Relaxed point defects in HgCd5S12Li12 (P-42m)

Each is one defect in a periodic cell, named by the atoms that it adds and removes. Nearby atoms may have rearranged, and its site needn't be the most stable one. Unless it was free, the lattice is the bulk crystal's, which may come from another functional.

One interstitial S atom (Cd20Hg4Li48S49, charge -2), loosely relaxed in r2SCAN+rVV10:
121
Lattice="11.4426 0 0 0 11.4426 0 0 0 17.602" pbc="T T T"
Hg 5.707 5.705 0.048
Cd 8.571 8.569 0.003
S 1.449 1.447 1.18
S 7.163 1.439 1.402
S 1.437 7.166 1.404
S 4.274 4.28 1.546
S 10.004 4.253 1.549
S 7.159 7.157 1.54
S 9.972 9.978 1.543
S 4.253 10.003 1.55
Cd 2.806 0.058 3.018
Cd 0.058 2.804 3.017
Cd 5.855 2.891 3.01
Cd 2.888 5.861 3.012
Cd 11.406 8.452 3.013
Cd 8.446 11.41 3.012
Cd 8.593 5.711 3.058
Cd 5.712 8.591 3.058
S 1.435 1.434 4.577
S 4.678 1.373 4.58
S 9.629 1.48 4.576
S 1.375 4.678 4.58
S 1.482 9.629 4.578
S 7.151 4.363 4.662
S 9.94 7.149 4.665
S 4.363 7.151 4.663
S 7.151 9.938 4.665
Li 2.953 2.954 5.41
Li 11.359 11.356 5.412
Li 5.722 5.722 5.949
Li 8.521 2.9 5.982
Li 11.4 5.784 5.988
Li 2.901 8.521 5.983
Li 8.58 8.578 5.951
Li 5.786 11.399 5.988
Li 8.552 0.028 6.066
Li 2.724 0.152 6.068
Li 0.151 2.716 6.073
Li 5.755 2.829 6.066
Li 8.578 5.723 6.071
Li 2.83 5.755 6.067
Li 0.031 8.55 6.067
Li 5.724 8.577 6.071
S 4.307 4.306 7.399
S 10.017 4.284 7.433
S 7.15 7.15 7.444
S 4.285 10.017 7.433
S 9.994 9.993 7.402
S 7.152 1.429 7.501
S 1.43 7.151 7.501
S 1.428 1.43 7.753
Li 5.71 0.005 8.838
Li 2.878 2.878 8.8
Li 5.712 2.868 8.816
Li 8.593 2.853 8.837
Li 0.006 5.709 8.838
Li 2.868 5.711 8.816
Li 5.719 5.718 8.803
Li 8.588 5.713 8.811
Li 2.853 8.593 8.838
Li 5.714 8.588 8.811
Li 8.583 8.582 8.805
Li 11.433 8.59 8.817
Li 8.59 11.432 8.817
Li 11.423 11.422 8.8
Li 2.858 0 8.865
Li -0.001 2.859 8.866
S 7.153 4.298 10.237
S 10.002 7.148 10.237
S 4.299 7.152 10.237
S 7.148 10.002 10.238
S 4.319 1.436 10.27
S 9.982 1.422 10.271
S 1.436 4.319 10.271
S 1.423 9.982 10.271
Li 2.854 0.006 11.548
Li 0.005 2.853 11.548
Li 5.733 2.863 11.554
Li 2.864 5.732 11.555
Li 8.583 5.717 11.551
Li 5.717 8.583 11.551
Li 11.437 8.569 11.556
Li 8.57 11.436 11.556
Li 5.718 0.005 11.706
Li 2.868 2.868 11.698
Li 8.584 2.854 11.706
Li 0.004 5.717 11.706
Li 5.725 5.725 11.689
Li 2.854 8.584 11.706
Li 8.577 8.576 11.691
Li 11.434 11.434 11.697
S 1.429 1.43 12.96
S 7.152 1.429 12.966
S 4.306 4.305 12.975
S 10.007 4.294 12.973
S 1.428 7.15 12.966
S 7.15 7.15 12.967
S 4.294 10.008 12.973
S 9.998 9.997 12.976
Cd 5.767 2.889 14.547
Cd 2.892 5.767 14.548
Cd 2.846 0.004 14.551
Cd 0.005 2.849 14.55
Cd 8.581 5.728 14.557
Cd 11.418 8.544 14.552
Cd 5.73 8.583 14.557
Cd 8.547 11.42 14.553
S 9.98 1.433 16
S 4.309 1.454 15.989
S 1.452 4.309 15.99
S 1.429 9.975 15.998
S 7.172 4.303 16.084
S 9.988 7.149 16.081
S 4.307 7.174 16.083
S 7.151 9.987 16.081
Cd 2.918 2.918 17.497
Cd 8.637 2.863 17.564
Hg 11.433 5.638 17.6
Cd 2.864 8.635 17.562
Hg 5.638 11.432 17.598
Hg 11.383 11.381 17.567

One interstitial S atom (Cd20Hg4Li48S49, charge -1, atomic moments summing to 0.7 μB), loosely relaxed in r2SCAN+rVV10:
121
Lattice="11.4426 0 0 0 11.4426 0 0 0 17.602" pbc="T T T"
Hg 5.717 5.717 0.01
Cd 8.569 8.569 0.003
S 1.439 1.437 1.157
S 7.164 1.44 1.475
S 4.279 4.278 1.521
S 9.99 4.287 1.52
S 1.439 7.166 1.478
S 7.158 7.157 1.54
S 4.289 9.99 1.519
S 9.991 9.991 1.513
Cd 2.836 0.032 2.913
Cd 0.026 2.827 2.912
Cd 5.791 2.897 3.024
Cd 2.896 5.789 3.024
Cd 11.401 8.518 3.023
Cd 8.515 11.401 3.023
Cd 8.585 5.72 3.052
Cd 5.72 8.583 3.052
S 1.432 1.431 4.502
S 4.527 1.436 4.628
S 9.778 1.422 4.626
S 1.436 4.52 4.628
S 1.422 9.784 4.627
S 7.165 4.329 4.652
S 9.976 7.138 4.653
S 4.327 7.164 4.652
S 7.138 9.973 4.653
Li 2.909 2.906 5.837
Li 11.397 11.401 5.842
Li 5.727 5.728 5.924
Li 8.575 8.574 5.925
Li 2.777 0.087 6.035
Li 0.086 2.774 6.035
Li 8.553 2.875 5.964
Li 11.427 5.748 5.965
Li 2.875 8.555 5.963
Li 5.75 11.426 5.966
Li 5.762 2.862 6.071
Li 8.586 5.716 6.066
Li 2.862 5.76 6.07
Li 11.44 8.543 6.07
Li 5.716 8.585 6.065
Li 8.542 11.44 6.07
S 4.304 4.303 7.417
S 10.022 4.279 7.414
S 7.15 7.15 7.418
S 4.279 10.023 7.414
S 9.998 9.998 7.417
S 7.152 1.429 7.465
S 1.43 7.151 7.464
S 1.427 1.429 7.668
Li 5.712 0.004 8.825
Li 5.718 2.862 8.818
Li 8.59 2.854 8.826
Li 0.004 5.712 8.825
Li 2.862 5.717 8.818
Li 5.724 5.724 8.804
Li 8.587 5.714 8.802
Li 2.855 8.59 8.825
Li 5.714 8.587 8.802
Li 8.577 8.577 8.804
Li 11.44 8.584 8.818
Li 8.584 11.44 8.818
Li 2.868 2.868 8.851
Li 11.439 2.862 8.853
Li 2.861 11.44 8.853
Li 11.433 11.432 8.853
S 7.155 4.297 10.221
S 10.004 7.147 10.221
S 4.297 7.155 10.221
S 7.147 10.004 10.221
S 4.309 1.433 10.255
S 9.992 1.425 10.256
S 1.433 4.309 10.255
S 1.426 9.991 10.255
Li 5.731 2.865 11.546
Li 2.867 5.729 11.546
Li 8.582 5.719 11.543
Li 5.719 8.582 11.543
Li 11.435 8.571 11.547
Li 8.572 11.434 11.547
Li 2.855 0.004 11.554
Li 0.004 2.854 11.554
Li 5.717 0.002 11.697
Li 2.866 2.866 11.717
Li 8.584 2.856 11.699
Li 0.002 5.716 11.697
Li 5.726 5.726 11.684
Li 2.857 8.584 11.699
Li 8.575 8.575 11.686
Li 11.435 11.435 11.717
S 1.429 1.428 12.975
S 7.151 1.428 12.952
S 4.307 4.306 12.97
S 10.006 4.296 12.965
S 1.428 7.149 12.952
S 7.15 7.15 12.965
S 4.296 10.006 12.966
S 9.996 9.995 12.97
Cd 5.766 2.886 14.536
Cd 2.888 5.765 14.536
Cd 11.415 8.536 14.538
Cd 8.539 11.415 14.538
Cd 11.436 2.859 14.553
Cd 8.578 5.722 14.552
Cd 5.722 8.578 14.552
Cd 2.858 11.435 14.553
S 4.318 1.445 15.997
S 9.947 1.447 16.003
S 1.445 4.319 15.998
S 1.446 9.946 16.003
S 7.175 4.288 16.079
S 4.288 7.176 16.08
S 9.983 7.155 16.079
S 7.155 9.983 16.078
Cd 2.925 2.924 17.47
Hg 11.376 11.377 17.476
Hg 5.694 0.013 17.584
Cd 8.601 2.854 17.583
Hg 0.013 5.695 17.586
Cd 2.853 8.601 17.584

One interstitial Li atom (Cd20Hg4Li49S48, charge +1), loosely relaxed in r2SCAN+rVV10:
121
Lattice="11.4426 0 0 0 11.4426 0 0 0 17.602" pbc="T T T"
Cd 2.846 2.845 0.035
Cd 8.568 2.873 0.01
Cd 2.874 8.567 0.012
Cd 8.594 8.593 0.034
S 7.109 1.462 1.501
S 4.28 4.277 1.531
S 9.979 4.333 1.502
S 1.462 7.108 1.502
S 7.161 7.161 1.53
S 4.333 9.98 1.502
S 1.394 1.394 1.607
S 10.044 10.042 1.608
Cd 3.047 0.017 3.016
Cd 5.721 2.889 3.048
Cd 0.015 3.046 3.015
Cd 2.89 5.721 3.047
Cd 8.552 5.722 3.048
Cd 11.429 8.394 3.016
Cd 5.721 8.552 3.048
Cd 8.396 11.427 3.015
Li -0.001 -0.001 3.093
S 10.061 1.381 4.537
S 1.382 10.061 4.536
S 7.164 4.278 4.636
S 4.278 7.164 4.637
S 4.312 1.448 4.652
S 1.448 4.311 4.651
S 9.994 7.131 4.652
S 7.131 9.994 4.651
Li 5.722 0 5.932
Li 8.609 2.833 5.889
Li 2.872 2.872 5.93
Li 0 5.721 5.932
Li 5.721 5.721 5.91
Li 2.833 8.609 5.89
Li 8.57 8.57 5.93
Li 0 -0.001 6.01
Li 2.859 0.023 6.047
Li 0.023 2.857 6.045
Li 11.419 8.584 6.047
Li 8.585 11.419 6.045
Li 5.745 2.872 6.07
Li 2.872 5.745 6.07
Li 8.571 5.697 6.07
Li 5.698 8.57 6.07
S 1.429 1.428 7.393
S 7.171 1.424 7.376
S 4.294 4.294 7.391
S 10.018 4.272 7.376
S 7.149 7.148 7.391
S 1.424 7.17 7.377
S 4.272 10.018 7.377
S 10.014 10.013 7.393
Li 0 -0.001 8.835
Li 5.721 -0.001 8.801
Li 8.582 0.001 8.806
Li 2.865 2.865 8.811
Li 5.727 2.859 8.805
Li 8.585 2.858 8.802
Li 11.441 2.86 8.806
Li 0 5.721 8.801
Li 2.859 5.727 8.805
Li 5.721 5.721 8.808
Li 8.583 5.715 8.805
Li 0.001 8.582 8.807
Li 2.858 8.584 8.803
Li 5.715 8.583 8.805
Li 8.578 8.577 8.81
Li 2.86 11.441 8.807
S 4.293 1.429 10.208
S 10.01 1.432 10.216
S 1.429 4.293 10.208
S 7.154 4.288 10.21
S 10.013 7.149 10.207
S 4.288 7.154 10.21
S 1.432 10.01 10.216
S 7.149 10.013 10.208
Li 8.577 0.002 11.542
Li 5.721 2.86 11.544
Li 11.44 2.865 11.542
Li 2.861 5.72 11.544
Li 8.581 5.721 11.544
Li 0.002 8.577 11.543
Li 5.721 8.581 11.544
Li 2.865 11.44 11.542
Li -0.001 -0.001 11.701
Li 5.721 -0.001 11.699
Li 2.86 2.86 11.698
Li 8.579 2.863 11.707
Li -0.001 5.721 11.699
Li 5.721 5.721 11.7
Li 2.863 8.579 11.708
Li 8.582 8.582 11.698
S 1.427 1.428 12.972
S 7.144 1.43 12.982
S 4.289 4.289 12.974
S 10.011 4.297 12.982
S 1.43 7.144 12.982
S 7.152 7.152 12.973
S 4.297 10.011 12.982
S 10.014 10.014 12.973
Cd 2.862 -0.001 14.543
Cd 8.579 -0.001 14.544
Cd -0.001 2.862 14.544
Cd 11.441 8.579 14.544
Cd 5.71 2.86 14.56
Cd 2.861 5.71 14.561
Cd 8.579 5.73 14.56
Cd 5.73 8.579 14.561
S 4.243 1.455 16.08
S 9.969 1.473 16.071
S 1.455 4.243 16.08
S 7.171 4.269 16.069
S 4.27 7.172 16.069
S 9.985 7.198 16.08
S 1.473 9.968 16.071
S 7.198 9.985 16.08
Hg 5.721 -0.001 17.511
Hg 11.441 5.722 17.513
Hg 11.438 11.439 17.458
Hg 5.719 5.719 17.564

One interstitial Hg atom (Cd20Hg5Li48S48, charge +2), loosely relaxed in r2SCAN+rVV10:
121
Lattice="11.4426 0 0 0 11.4426 0 0 0 17.602" pbc="T T T"
Cd 8.583 8.582 0.046
S 1.406 1.406 1.516
S 7.203 1.368 1.486
S 4.316 4.318 1.512
S 9.957 4.349 1.485
S 1.37 7.204 1.486
S 4.349 9.958 1.487
S 7.148 7.15 1.574
S 10.014 10.014 1.575
Cd 11.145 2.765 2.945
Cd 6.021 2.953 2.943
Cd 2.953 6.023 2.942
Cd 2.765 11.146 2.946
Cd 8.608 5.753 3.078
Cd 5.752 8.607 3.078
Cd 11.41 8.554 3.077
Cd 8.555 11.41 3.078
Hg 2.863 2.865 3.203
S 4.346 1.372 4.577
S 1.371 4.347 4.575
S 9.987 1.405 4.665
S 7.176 4.314 4.666
S 10.014 7.148 4.661
S 4.314 7.174 4.666
S 1.406 9.985 4.666
S 7.148 10.014 4.66
Li 8.581 8.581 5.945
Li 11.431 11.43 5.95
Li 8.582 2.859 5.957
Li 5.731 5.73 5.951
Li 11.405 5.757 6.012
Li 2.86 8.579 5.957
Li 5.757 11.404 6.012
Li 11.426 2.843 6.06
Li 2.864 2.854 6.082
Li 5.74 2.875 6.06
Li 2.874 5.735 6.059
Li 8.594 5.736 6.095
Li 5.737 8.593 6.095
Li 11.426 8.568 6.095
Li 2.842 11.421 6.061
Li 8.569 11.425 6.094
S 1.432 1.43 7.385
S 7.141 1.431 7.394
S 4.288 4.287 7.385
S 10.021 4.288 7.394
S 1.431 7.14 7.394
S 7.15 7.15 7.402
S 4.289 10.02 7.394
S 10.012 10.011 7.401
Li 2.862 0 8.815
Li 5.72 0 8.84
Li 0 2.861 8.814
Li 5.719 2.857 8.814
Li 8.581 2.859 8.823
Li 0.001 5.718 8.839
Li 2.859 5.719 8.814
Li 5.723 5.722 8.822
Li 8.581 5.722 8.822
Li 2.86 8.58 8.823
Li 5.723 8.581 8.822
Li 8.581 8.581 8.824
Li 11.44 8.58 8.822
Li 8.581 11.439 8.822
Li 11.439 11.438 8.821
Li 2.86 2.859 8.853
S 4.289 1.43 10.217
S 10.012 1.43 10.211
S 1.43 4.289 10.217
S 7.15 4.289 10.211
S 4.289 7.15 10.211
S 10.011 7.15 10.218
S 1.431 10.011 10.211
S 7.151 10.011 10.219
Li 5.724 2.859 11.534
Li 11.438 2.861 11.534
Li 2.859 5.724 11.534
Li 8.578 5.721 11.541
Li 5.721 8.578 11.542
Li 11.441 8.584 11.541
Li 2.861 11.438 11.534
Li 8.584 11.441 11.542
Li 2.86 2.86 11.704
Li 8.581 2.86 11.7
Li 5.722 5.722 11.696
Li 11.44 5.722 11.704
Li 2.86 8.581 11.7
Li 8.581 8.581 11.71
Li 5.722 11.44 11.705
Li 11.44 11.44 11.696
S 1.428 1.428 12.965
S 7.151 1.429 12.974
S 4.291 4.291 12.965
S 10.012 4.291 12.975
S 7.146 7.146 12.981
S 1.429 7.151 12.974
S 4.291 10.012 12.975
S 10.016 10.016 12.981
Cd 2.862 0.01 14.517
Cd 8.573 0 14.537
Cd 0.01 2.862 14.517
Cd 5.709 2.857 14.518
Cd 2.857 5.709 14.518
Cd 8.589 5.72 14.536
Cd 0 8.573 14.537
Cd 5.719 8.59 14.536
S 4.28 1.437 16.052
S 9.991 1.479 16.055
S 7.174 4.242 16.055
S 1.437 4.279 16.052
S 4.241 7.174 16.055
S 9.959 7.2 16.069
S 1.48 9.991 16.054
S 7.2 9.96 16.071
Hg 5.931 5.931 17.379
Hg 11.24 11.24 17.385
Cd 2.859 2.859 17.492
Hg 11.428 5.733 17.492
Hg 5.733 11.427 17.493
Cd 8.58 2.859 17.59
Cd 2.859 8.581 17.591

One interstitial Hg atom (Cd20Hg5Li48S48, charge +1, atomic moments summing to 0.7 μB), loosely relaxed in r2SCAN+rVV10:
121
Lattice="11.4426 0 0 0 11.4426 0 0 0 17.602" pbc="T T T"
Cd 8.582 8.582 0.021
S 1.305 1.306 1.421
S 4.417 4.418 1.417
S 7.189 1.39 1.495
S 9.971 4.33 1.496
S 1.389 7.19 1.495
S 4.329 9.972 1.497
S 7.167 7.167 1.563
S 9.996 9.995 1.563
Cd 11.247 2.789 2.964
Cd 5.916 2.932 2.963
Cd 2.932 5.916 2.963
Cd 2.789 11.247 2.965
Cd 8.601 5.753 3.06
Cd 5.752 8.6 3.06
Cd 11.409 8.562 3.061
Cd 8.562 11.41 3.06
Hg 2.863 2.861 3.154
S 4.395 1.324 4.674
S 9.995 1.414 4.655
S 7.168 4.304 4.655
S 1.325 4.393 4.672
S 4.305 7.167 4.655
S 10.007 7.155 4.666
S 1.415 9.994 4.655
S 7.156 10.006 4.666
Li 8.581 2.859 5.948
Li 5.723 5.723 5.935
Li 2.86 8.58 5.948
Li 8.581 8.58 5.942
Li 11.439 11.438 5.935
Li 2.86 2.858 6.043
Li 11.384 5.777 6.036
Li 5.779 11.383 6.036
Li 5.744 2.858 6.067
Li 11.419 2.86 6.068
Li 2.859 5.743 6.067
Li 8.582 5.728 6.082
Li 5.73 8.581 6.082
Li 11.433 8.58 6.082
Li 2.861 11.417 6.068
Li 8.581 11.432 6.082
S 1.429 1.428 7.391
S 7.159 1.428 7.416
S 4.29 4.289 7.391
S 10.004 4.29 7.416
S 7.148 7.147 7.405
S 1.429 7.158 7.416
S 4.291 10.003 7.416
S 10.014 10.014 7.405
Li 5.72 -0.001 8.839
Li 2.86 2.859 8.834
Li 5.721 2.859 8.813
Li 8.581 2.859 8.83
Li 11.441 2.859 8.813
Li 0 5.719 8.838
Li 2.86 5.72 8.813
Li 5.721 5.72 8.817
Li 8.575 5.722 8.82
Li 2.86 8.58 8.83
Li 5.723 8.574 8.82
Li 8.581 8.58 8.815
Li 11.44 8.587 8.82
Li -0.001 11.441 8.817
Li 2.86 11.441 8.813
Li 8.587 11.439 8.82
S 4.287 1.433 10.21
S 10.015 1.429 10.214
S 1.433 4.286 10.21
S 7.147 4.29 10.214
S 4.29 7.147 10.214
S 10.01 7.152 10.212
S 1.429 10.014 10.214
S 7.152 10.01 10.212
Li 2.859 0.002 11.539
Li 0.002 2.859 11.539
Li 5.718 2.861 11.539
Li 2.861 5.718 11.539
Li 8.581 5.721 11.54
Li 5.721 8.581 11.54
Li 11.441 8.581 11.54
Li 8.581 11.441 11.54
Li 5.719 0.001 11.691
Li 2.86 2.86 11.702
Li 8.581 2.86 11.703
Li 0.001 5.719 11.691
Li 5.72 5.72 11.7
Li 2.86 8.581 11.703
Li 8.581 8.581 11.697
Li 11.441 11.441 11.7
S 1.43 1.431 12.967
S 7.139 1.429 12.96
S 4.289 4.289 12.968
S 10.023 4.291 12.959
S 1.429 7.139 12.959
S 7.151 7.151 12.965
S 4.291 10.023 12.959
S 10.01 10.011 12.965
Cd 2.864 0.007 14.539
Cd 0.007 2.864 14.539
Cd 5.714 2.856 14.54
Cd 2.856 5.714 14.54
Cd 8.603 5.725 14.526
Cd 5.726 8.603 14.526
Cd 11.437 8.56 14.526
Cd 8.56 11.438 14.526
S 9.961 1.469 16.028
S 7.201 4.249 16.028
S 4.249 7.201 16.028
S 1.469 9.96 16.028
S 4.268 1.453 16.07
S 1.453 4.269 16.069
S 9.982 7.182 16.066
S 7.182 9.982 16.066
Hg 5.872 5.871 17.42
Hg 11.293 11.293 17.423
Hg 11.438 5.722 17.52
Hg 5.723 11.438 17.52
Cd 2.86 2.861 17.588
Cd 8.581 2.86 17.588
Cd 2.86 8.581 17.588

One interstitial Cd atom (Cd21Hg4Li48S48, charge +2), loosely relaxed in r2SCAN+rVV10:
121
Lattice="11.4426 0 0 0 11.4426 0 0 0 17.602" pbc="T T T"
Cd 8.569 8.568 0.055
S 1.406 1.405 1.548
S 7.198 1.369 1.493
S 9.962 4.351 1.487
S 1.367 7.2 1.493
S 4.352 9.96 1.487
S 4.29 4.291 1.56
S 7.141 7.138 1.582
S 10.002 10.003 1.58
Cd 11.128 2.763 2.96
Cd 6.014 2.936 2.968
Cd 2.936 6.014 2.969
Cd 2.765 11.127 2.959
Cd 2.849 2.847 3.143
Cd 8.601 5.743 3.081
Cd 11.403 8.548 3.083
Cd 5.744 8.597 3.08
Cd 8.548 11.405 3.083
S 4.306 1.404 4.57
S 1.405 4.305 4.569
S 9.978 1.398 4.673
S 7.174 4.309 4.676
S 10.012 7.138 4.665
S 4.308 7.173 4.676
S 1.399 9.979 4.672
S 7.138 10.01 4.664
Li 8.576 8.575 5.946
Li 8.576 2.853 5.968
Li 5.729 5.729 5.958
Li 11.423 5.729 5.983
Li 2.854 8.576 5.967
Li 5.73 11.422 5.983
Li 11.423 11.423 5.957
Li 11.424 2.834 6.062
Li 2.854 2.856 6.091
Li 5.727 2.873 6.065
Li 2.874 5.727 6.066
Li 8.595 5.732 6.103
Li 5.732 8.594 6.102
Li 11.419 8.555 6.102
Li 2.836 11.425 6.062
Li 8.556 11.418 6.101
S 1.425 1.425 7.394
S 7.132 1.427 7.395
S 4.286 4.285 7.395
S 10.021 4.282 7.395
S 1.428 7.132 7.395
S 7.148 7.148 7.406
S 4.282 10.021 7.394
S 10.006 10.005 7.406
Li 5.717 2.855 8.818
Li 8.577 2.856 8.825
Li 11.438 2.858 8.817
Li 2.855 5.717 8.818
Li 5.721 5.721 8.827
Li 8.58 5.718 8.826
Li 11.439 5.714 8.835
Li 2.856 8.577 8.825
Li 5.718 8.58 8.826
Li 8.578 8.577 8.829
Li 11.437 8.575 8.825
Li 2.857 11.438 8.817
Li 5.715 11.439 8.835
Li 8.575 11.437 8.825
Li 11.434 11.434 8.827
Li 2.856 2.856 8.859
S 4.286 1.426 10.221
S 10.006 1.426 10.215
S 1.426 4.286 10.221
S 7.148 4.286 10.215
S 4.286 7.149 10.215
S 10.008 7.146 10.223
S 1.426 10.006 10.215
S 7.146 10.008 10.223
Li 5.721 2.855 11.536
Li 11.434 2.857 11.537
Li 2.855 5.721 11.536
Li 8.575 5.718 11.546
Li 5.718 8.575 11.546
Li 11.437 8.58 11.545
Li 2.857 11.434 11.537
Li 8.58 11.437 11.545
Li 2.856 2.856 11.705
Li 8.577 2.856 11.704
Li 5.719 5.72 11.699
Li 11.436 5.719 11.707
Li 2.856 8.578 11.704
Li 8.577 8.577 11.715
Li 5.718 11.436 11.706
Li 11.436 11.436 11.699
S 1.424 1.424 12.968
S 7.146 1.424 12.979
S 4.288 4.288 12.966
S 10.008 4.287 12.98
S 1.425 7.147 12.979
S 7.142 7.142 12.988
S 4.286 10.008 12.98
S 10.012 10.012 12.986
Cd 5.702 2.848 14.52
Cd 0 2.851 14.522
Cd 2.848 5.701 14.52
Cd 8.579 5.71 14.543
Cd 5.71 8.58 14.543
Cd 11.433 8.561 14.542
Cd 2.85 11.441 14.521
Cd 8.561 11.433 14.542
S 4.275 1.425 16.059
S 9.98 1.473 16.063
S 7.163 4.23 16.061
S 1.425 4.276 16.06
S 4.23 7.161 16.061
S 9.952 7.188 16.079
S 1.473 9.979 16.063
S 7.189 9.952 16.08
Hg 5.918 5.917 17.393
Hg 11.218 11.217 17.385
Cd 2.853 2.853 17.497
Hg 11.434 5.741 17.497
Hg 5.741 11.433 17.497
Cd 8.579 2.862 17.597
Cd 2.863 8.579 17.598

S in place of one Li atom (Cd20Hg4Li47S49, charge +1), loosely relaxed in r2SCAN+rVV10:
120
Lattice="11.4426 0 0 0 11.4426 0 0 0 17.602" pbc="T T T"
Cd 2.856 2.85 0.02
Cd 8.584 8.583 0.026
S 4.337 4.318 1.445
S 1.403 1.386 1.473
S 7.198 1.398 1.511
S 9.976 4.307 1.527
S 1.417 7.153 1.546
S 7.165 7.152 1.55
S 4.323 9.939 1.498
S 10.014 9.999 1.557
Cd 11.255 2.674 2.895
Cd 5.993 3.111 2.859
Cd 3.118 5.925 2.891
Cd 2.691 11.207 2.866
Cd 8.585 11.416 3.05
Cd 8.596 5.751 3.056
Cd 5.757 8.58 3.052
Cd 11.426 8.567 3.05
S 4.26 1.523 4.195
S 1.617 4.126 4.314
S 10.081 7.091 4.648
S 7.097 10.071 4.641
S 9.998 1.413 4.668
S 7.155 4.352 4.679
S 4.334 7.165 4.676
S 1.398 10.013 4.663
S 2.719 2.549 5.19
Li 8.556 2.869 5.923
Li 2.859 8.574 5.919
Li 8.586 8.587 5.902
Li 5.675 0.038 5.96
Li 0.032 5.684 5.996
Li 5.765 5.779 6.032
Li 11.38 11.402 6
Li 2.668 0.003 6.149
Li 0.001 2.715 6.142
Li 5.6 2.985 6.081
Li 2.975 5.641 6.1
Li 8.617 5.743 6.093
Li 5.735 8.627 6.091
Li 11.434 8.551 6.088
Li 8.537 11.441 6.087
S 7.089 1.467 7.361
S 10.047 4.269 7.38
S 1.456 7.109 7.369
S 7.186 7.197 7.408
S 9.978 9.988 7.403
S 4.254 10.065 7.37
S 4.406 4.427 7.538
S 1.277 1.308 7.608
Li 2.859 2.878 8.691
Li 5.691 0.037 8.822
Li 8.54 0.017 8.819
Li 5.727 2.924 8.847
Li 8.568 2.865 8.827
Li 0.026 5.705 8.833
Li 8.606 5.724 8.826
Li 0.006 8.555 8.821
Li 2.859 8.585 8.827
Li 5.713 8.619 8.823
Li 8.582 8.591 8.829
Li 11.415 2.836 8.889
Li 2.911 5.742 8.855
Li 5.778 5.792 8.895
Li 2.818 11.438 8.883
Li 11.353 11.369 8.93
S 4.285 1.445 10.213
S 1.435 4.295 10.219
S 10.023 7.148 10.217
S 7.138 10.031 10.214
S 9.962 1.429 10.26
S 7.188 4.307 10.252
S 4.299 7.2 10.254
S 1.421 9.976 10.257
Li 2.86 0.006 11.562
Li 8.557 -0.001 11.569
Li -0.001 2.864 11.564
Li 5.724 2.867 11.552
Li 2.863 5.732 11.554
Li 8.604 5.731 11.567
Li 5.726 8.61 11.566
Li 11.438 8.564 11.569
Li 5.706 0.022 11.699
Li 2.861 2.866 11.668
Li 8.579 2.868 11.745
Li 0.014 5.714 11.704
Li 5.73 5.736 11.735
Li 2.861 8.588 11.744
Li 8.581 8.587 11.697
Li 11.433 11.441 11.747
S 1.438 1.44 12.98
S 7.135 1.429 12.993
S 4.287 4.29 12.973
S 10.03 4.301 12.993
S 1.426 7.141 12.994
S 7.165 7.168 12.989
S 4.297 10.035 12.992
S 10 10.004 12.989
Cd 2.86 0.008 14.562
Cd 0.014 2.867 14.56
Cd 5.706 2.862 14.556
Cd 2.854 5.702 14.553
Cd 8.605 5.739 14.558
Cd 5.734 8.609 14.557
Cd 11.428 8.565 14.559
Cd 8.561 11.434 14.557
S 9.984 1.454 16.049
S 7.196 4.259 16.047
S 4.263 7.181 16.037
S 4.264 1.459 16.082
S 1.459 4.265 16.091
S 9.996 7.174 16.11
S 1.459 9.968 16.059
S 7.18 9.992 16.105
Hg 5.701 0.005 17.54
Hg 0.004 5.701 17.548
Hg 5.787 5.785 17.471
Hg 11.389 11.386 17.492
Cd 8.591 2.856 17.572
Cd 2.85 8.551 17.576
